Relaxed crystal structures

MgIn2SiN4 (P42/nnm), relaxed in r2SCAN:
{"group": "P4_2/nnm", "origin": 2, "cell": {"a": 4.617, "c": 9.897}, "sites": [["Mg", "2a", 0.25, 0.75, 0.25], ["In", "4d", 0.25, 0.25, 0], ["Si", "2b", 0.75, 0.25, 0.25], ["N", "8m", 0.0331, 0.9669, 0.6457]]}

MgIn2SiN4 (Pmn21), relaxed in r2SCAN:
{"group": "Pmn2_1", "cell": {"a": 6.73, "b": 5.716, "c": 5.383}, "sites": [["In", "4b", 0.2475, 0.3212, 0.988], ["Mg", "2a", 0.5, 0.8456, 0.9846], ["Si", "2a", 0, 0.8253, -0.0096], ["N", "4b", 0.221, 0.6868, 0.8899], ["N", "2a", 0, 0.1115, 0.8717], ["N", "2a", 0.5, 0.1708, 0.8149]]}

MgIn2SiN4 (Pc), relaxed in r2SCAN:
{"group": "Pn", "cell": {"a": 6.613, "b": 5.787, "c": 5.384, "beta": 90.13}, "sites": [["Si", "2a", 0, 0.827, 0.995], ["In", "2a", 0.5007, 0.85, 0.991], ["In", "2a", 0.2476, 0.3342, 0.9911], ["Mg", "2a", 0.7521, 0.327, 0.9898], ["N", "2a", 0.2169, 0.6876, 0.8767], ["N", "2a", 0.7832, 0.6759, 0.8925], ["N", "2a", 0.9943, 0.1162, 0.8938], ["N", "2a", 0.5055, 0.1832, 0.8193]]}

MgIn2SiN4 (Pna21), relaxed in r2SCAN:
{"group": "Pna2_1", "cell": {"a": 11.577, "b": 6.613, "c": 5.383}, "sites": [["Si", "4a", 0.4134, 0.2475, 0.995], ["In", "4a", 0.4251, 0.7425, 0.9911], ["In", "4a", 0.1658, 0.4948, 0.9921], ["Mg", "4a", 0.1647, -0.0007, 0.9893], ["N", "4a", 0.3422, 0.4625, 0.8758], ["N", "4a", 0.3394, 0.0286, 0.8935], ["N", "4a", 0.058, 0.2416, 0.894], ["N", "4a", 0.0917, 0.7531, 0.8193]]}

MgIn2SiN4 (I-4), relaxed in r2SCAN:
{"group": "I-4", "cell": {"a": 4.692, "c": 9.339}, "sites": [["In", "2a", 0, 0, 0], ["Si", "2b", 0, 0, 0.5], ["In", "2c", 0, 0.5, 0.25], ["Mg", "2d", 0, 0.5, 0.75], ["N", "8g", 0.2943, 0.2798, 0.113]]}

MgIn2SiN4 (P21/c), relaxed in r2SCAN:
{"group": "P2_1/n", "cell": {"a": 8.867, "b": 5.424, "c": 8.877, "beta": 99.14}, "sites": [["Mg", "4e", 0.2974, 0.7916, 0.5499], ["Si", "4e", 0.037, 0.802, 0.7856], ["In", "4e", 0.6608, 0.7983, 0.6632], ["In", "4e", 0.5949, 0.206, 0.0908], ["N", "4e", 0.8582, 0.702, 0.8242], ["N", "4e", 0.419, 0.2024, 0.8919], ["N", "4e", 0.6791, 0.8194, 0.4261], ["N", "4e", 0.9602, 0.8753, 0.2091]]}

MgIn2SiN4 (P21), relaxed in r2SCAN:
{"group": "P2_1", "cell": {"a": 6.779, "b": 5.326, "c": 11.49, "beta": 90.77}, "sites": [["Mg", "2a", 0.1229, 0, 0.3105], ["Mg", "2a", 0.3686, 0.0087, 0.53], ["In", "2a", 0.123, 0.9937, 0.7738], ["In", "2a", 0.1294, 0.4917, 0.9497], ["In", "2a", 0.3827, 0.9933, 0.0568], ["In", "2a", 0.3847, 0.4931, 0.2311], ["Si", "2a", 0.1175, 0.5061, 0.4701], ["Si", "2a", 0.3616, 0.4881, 0.6927], ["N", "2a", 0.0885, 0.1702, 0.4727], ["N", "2a", 0.1259, 0.0892, 0.9564], ["N", "2a", 0.1336, 0.6079, 0.3253], ["N", "2a", 0.1504, 0.589, 0.7691], ["N", "2a", 0.3416, 0.5939, 0.5459], ["N", "2a", 0.3663, 0.1625, 0.6927], ["N", "2a", 0.3777, 0.5917, 0.052], ["N", "2a", 0.4104, 0.0888, 0.2433]]}

MgIn2SiN4 (P21/m), relaxed in r2SCAN:
{"group": "P2_1/m", "cell": {"a": 6.536, "b": 6.158, "c": 5.344, "beta": 94.83}, "sites": [["In", "2c", 0, 0, 0.5], ["In", "2e", 0.5584, 0.25, 0.3921], ["Si", "2e", 0.7866, 0.25, 0.8737], ["Mg", "2e", 0.188, 0.25, 0.0844], ["N", "4f", 0.6771, 0.0138, 0.7203], ["N", "2e", 0.0334, 0.25, 0.7586], ["N", "2e", 0.8376, 0.25, 0.1982]]}

MgSc2SiN4 (P21/m), relaxed in r2SCAN:
{"group": "P2_1/m", "cell": {"a": 5.729, "b": 6.17, "c": 5.182, "beta": 88.17}, "sites": [["Sc", "2c", 0, 0, 0.5], ["Sc", "2e", 0.5191, 0.25, 0.4629], ["Si", "2e", 0.8157, 0.25, 0.9011], ["Mg", "2e", 0.328, 0.25, -0.0018], ["N", "4f", 0.6635, 0.0267, 0.7482], ["N", "2e", 0.0895, 0.25, 0.7437], ["N", "2e", 0.8211, 0.25, 0.2332]]}
